Relaxed surfaces of Ba3Ga3N5 (P-1)

Miller indices refer to the conventional cell with roughly a = 6.2 Å, b = 7.5 Å, c = 9.0 Å, alpha = 108.4°, beta = 103.4°, gamma = 95.3°. A slab's termination, or an adsorbate's site, needn't be the most stable one. Unless it was free, the lattice is the bulk crystal's, which may come from another functional.

A (10-1) slab (12 Ba, 12 Ga and 20 N atoms), relaxed in r2SCAN:
44
Lattice="7.5912 0 0 -3.459 9.0524 0 0 0 26.0744" pbc="T T F"
Ba 3.204 7.227 7.906
N 4.831 1.457 8.48
Ga 3.693 2.912 8.544
Ba -0.72 3.789 8.67
N 4.14 4.758 8.931
Ba -0.428 8.664 9.09
N 1.171 6.27 9.208
N 0.168 0.014 9.446
N 1.955 2.896 9.39
Ga 2.312 4.811 9.785
Ga 6.022 0.849 9.938
Ga 0.943 1.594 10.537
N -0.822 2.413 10.924
Ga 1.154 6.838 11.123
N 1.483 8.807 11.199
Ba 4.509 7.153 11.337
Ba 4.1 2.943 11.575
N 2.365 5.333 11.726
N -0.564 6.941 12.038
N 1.962 1.067 12.113
Ga -0.11 8.8 12.45
Ba -0.136 4.391 12.735
Ba 6.522 0.77 13.34
Ga 3.038 5.414 13.624
N 4.425 4.094 13.961
N 3.491 7.273 14.037
N 0.563 8.88 14.348
Ba 2.286 2.218 14.499
Ba -1.582 7.061 14.737
N 1.445 5.406 14.875
Ga 1.773 7.376 14.952
N -0.383 2.748 15.151
Ga 5.444 3.567 15.537
Ga 0.364 4.312 16.137
Ga 4.075 0.35 16.289
N -1.372 5.147 16.628
N 4.431 2.265 16.685
N 1.757 7.944 16.866
Ba 3.356 5.549 16.984
N 2.246 0.403 17.144
Ba -0.485 1.372 17.405
Ga 2.693 2.249 17.53
N 1.556 3.704 17.594
Ba -0.277 6.987 18.168

A (100) slab (12 Ba, 12 Ga and 20 N atoms), relaxed in r2SCAN:
44
Lattice="7.5912 0 0 -2.8567 8.45 0 0 0 26.0075" pbc="T T F"
Ba 0.436 1.469 8.006
N 2.963 2.948 8.035
Ba 0.321 7.255 8.301
Ba 5.035 4.705 8.646
N 5.076 7.356 8.734
Ga 1.854 4.178 8.822
N 4.984 0.545 8.928
N 0.004 3.97 9.22
Ga 3.65 1.828 9.463
Ga 3.286 7.587 9.549
N 2.161 5.861 9.707
N 1.954 1.031 10.391
Ga -1.861 7.764 10.603
Ga 0.467 5.073 10.826
N 4.121 2.837 11.134
Ba 6.653 2.222 11.181
N -0.761 6.379 11.42
N 3.944 7.968 11.391
Ga 2.353 2.371 11.799
Ba 1.199 8.252 11.993
Ba 3.668 5.356 12.055
N 1.149 3.857 12.294
N 2.381 1.56 13.713
Ba 7.453 0.061 13.953
Ba -0.526 5.615 14.015
Ga 1.177 3.046 14.208
N 4.321 5.899 14.616
N 1.434 7.487 14.587
Ba 4.468 3.194 14.827
N -0.591 2.58 14.874
Ga 3.063 0.343 15.181
Ga 2.534 6.102 15.405
N 1.576 4.385 15.617
N -1.488 8.005 16.3
Ga -0.12 3.589 16.545
Ga 4.978 6.279 16.458
N 3.526 1.446 16.787
N -1.454 4.872 17.08
Ga 1.676 1.239 17.186
N 3.189 6.511 17.274
Ba 6.086 0.711 17.361
Ba 0.352 6.611 17.707
N 0.567 2.469 17.972
Ba 3.094 3.947 18.001

A (-111) slab (18 Ba, 18 Ga and 30 N atoms), relaxed in r2SCAN:
66
Lattice="9.2206 0 0 -0.0883 9.6904 0 0 0 27.8749" pbc="T T F"
N 2.229 5.059 7.807
Ba 2.406 8.941 7.851
Ba 6.45 1.143 8.285
N 2.263 1.62 8.644
Ga 1.752 3.395 8.58
Ba 4.624 5.322 8.57
Ga 1.166 5.773 9.178
N 6.754 6.994 9.182
Ga 8.295 8.034 9.4
N 4.372 9.377 9.484
N 0.87 7.584 9.612
N 5.316 2.874 9.749
Ga 3.786 1.52 9.86
N 0.533 4.088 9.948
N 7.542 9.617 10.183
Ga 5.856 8.358 10.253
Ba 7.383 4.851 10.614
Ba 0.547 1.447 10.94
N 3.729 5.47 11.137
Ga 4.443 3.69 11.356
Ba 2.841 8.139 11.59
N 3.372 2.083 11.725
N 5.633 7.875 12.136
Ba 6.096 1.238 12.161
Ba 1.533 4.413 12.545
Ga 4.914 6.073 12.583
N 5.774 4.258 12.778
Ba 8.283 8.096 12.771
N 1.371 0.05 13.217
Ga 2.968 1.243 13.49
N 8.214 2.272 13.48
N 8.616 5.621 13.661
Ga 7.472 4.019 13.805
Ga 5.127 8.329 14.069
N 3.983 6.727 14.214
N 4.474 0.386 14.395
Ga 0.498 1.414 14.385
N 2.096 2.607 14.658
Ba 4.316 4.252 15.104
N 6.825 8.09 15.097
Ga 7.686 6.274 15.292
Ba 1.846 7.935 15.33
Ba 6.592 1.419 15.714
N 6.966 4.472 15.739
N 0.095 0.574 16.15
Ba 0.538 4.209 16.285
Ga 8.156 8.657 16.519
N 8.871 6.878 16.738
Ba 2.92 1.211 16.934
Ba 5.217 7.496 17.261
Ga 6.743 3.99 17.622
N 5.057 2.731 17.692
N 2.845 8.26 17.927
Ga 8.901 1.138 18.015
N 7.283 9.474 18.126
N 2.508 4.763 18.263
N 8.227 2.971 18.39
Ga 4.304 4.314 18.475
N 5.846 5.353 18.693
Ga 2.213 6.575 18.697
N 1.204 1.037 19.23
Ba 7.975 7.026 19.305
Ga 1.626 8.952 19.295
Ba 6.238 1.514 19.59
Ba 0.973 3.406 20.024
N 1.15 7.288 20.068

A (21-2) slab (24 Ba, 24 Ga and 40 N atoms), relaxed in r2SCAN:
88
Lattice="9.6908 0 0 -1.6461 14.8531 0 0 0 25.2968" pbc="T T F"
Ba 1.955 14.039 7.411
N 9.642 0.321 8.098
Ga 1.127 1.794 8.102
N 0.708 3.616 8.409
N -0.299 6.302 8.39
Ba 3.483 8.887 8.437
Ba 6.512 12.676 8.443
Ga 8.706 4.559 8.492
Ga 1.456 5.578 8.512
N 3.202 6.146 8.598
Ba 4.303 3.667 8.657
Ba 6.879 7.135 8.725
N 7.697 10.247 8.84
Ga -0.246 10.817 8.764
N 3.669 12.597 8.816
N 6.912 4.163 8.885
N 0.348 12.668 8.896
N 2.667 1.065 9.017
Ga -0.508 14.387 9.447
Ba 7.851 1.571 9.532
N 1.396 10.085 9.49
Ga 2.07 11.921 9.66
Ba 0.067 7.946 10.459
N 5.329 8.658 10.501
Ga 6.683 10.126 10.547
Ga 4.307 12.901 10.687
Ga 6.739 4.365 10.885
N 5.045 14.662 11.021
N 5.997 11.919 11.116
Ba 1.279 3.02 11.154
Ba 3.847 6.285 11.212
N -1.297 14.306 11.192
Ba 4.109 0.552 11.33
N 4.947 3.724 11.408
N 1.165 5.655 11.413
N 7.315 6.26 11.361
N 2.498 12.514 11.518
Ba -0.353 11.688 11.705
N 8.314 3.513 11.768
Ga 6.606 13.747 11.776
Ga 9.013 5.33 12.035
N 7.808 9.425 12.032
Ga 6.509 7.95 12.084
Ba 3.564 9.965 12.144
Ba 7.022 1.596 13.153
Ga 4.077 3.61 13.212
N 2.778 2.136 13.265
Ga 1.573 6.231 13.262
N 2.272 8.048 13.529
Ga 2.334 12.667 13.521
Ba -0.398 14.726 13.592
N 6.442 13.9 13.779
N 3.271 5.301 13.936
N -0.269 5.906 13.884
N 5.639 7.837 13.889
Ba 6.477 11.009 13.967
Ba 6.739 5.276 14.084
Ba -0.383 8.541 14.143
N 0.546 12.108 14.105
N 2.943 14.495 14.181
N 3.895 11.752 14.276
Ga 3.847 7.196 14.412
Ga 4.634 13.513 14.61
Ga 3.903 1.435 14.749
N 5.257 2.903 14.796
Ba 0.828 3.615 14.838
Ga 6.87 14.493 15.637
N 9.19 1.475 15.807
Ba 2.736 9.99 15.764
Ga -0.242 12.027 15.85
N 7.919 10.496 16.28
N 3.674 7.398 16.412
N -1.098 13.746 16.401
Ga 1.141 0.744 16.533
N 2.89 1.314 16.457
N 5.271 13.817 16.481
Ba 3.707 4.426 16.572
Ba 6.284 7.894 16.64
N 7.384 5.414 16.699
Ga -0.56 5.982 16.785
Ga 1.881 7.002 16.805
Ba 7.103 2.673 16.86
N 1.195 5.259 16.906
N 0.187 7.945 16.888
Ba 2.428 13.737 16.854
Ga -0.231 9.767 17.195
N 0.944 11.24 17.199
Ba 6.986 12.375 17.886
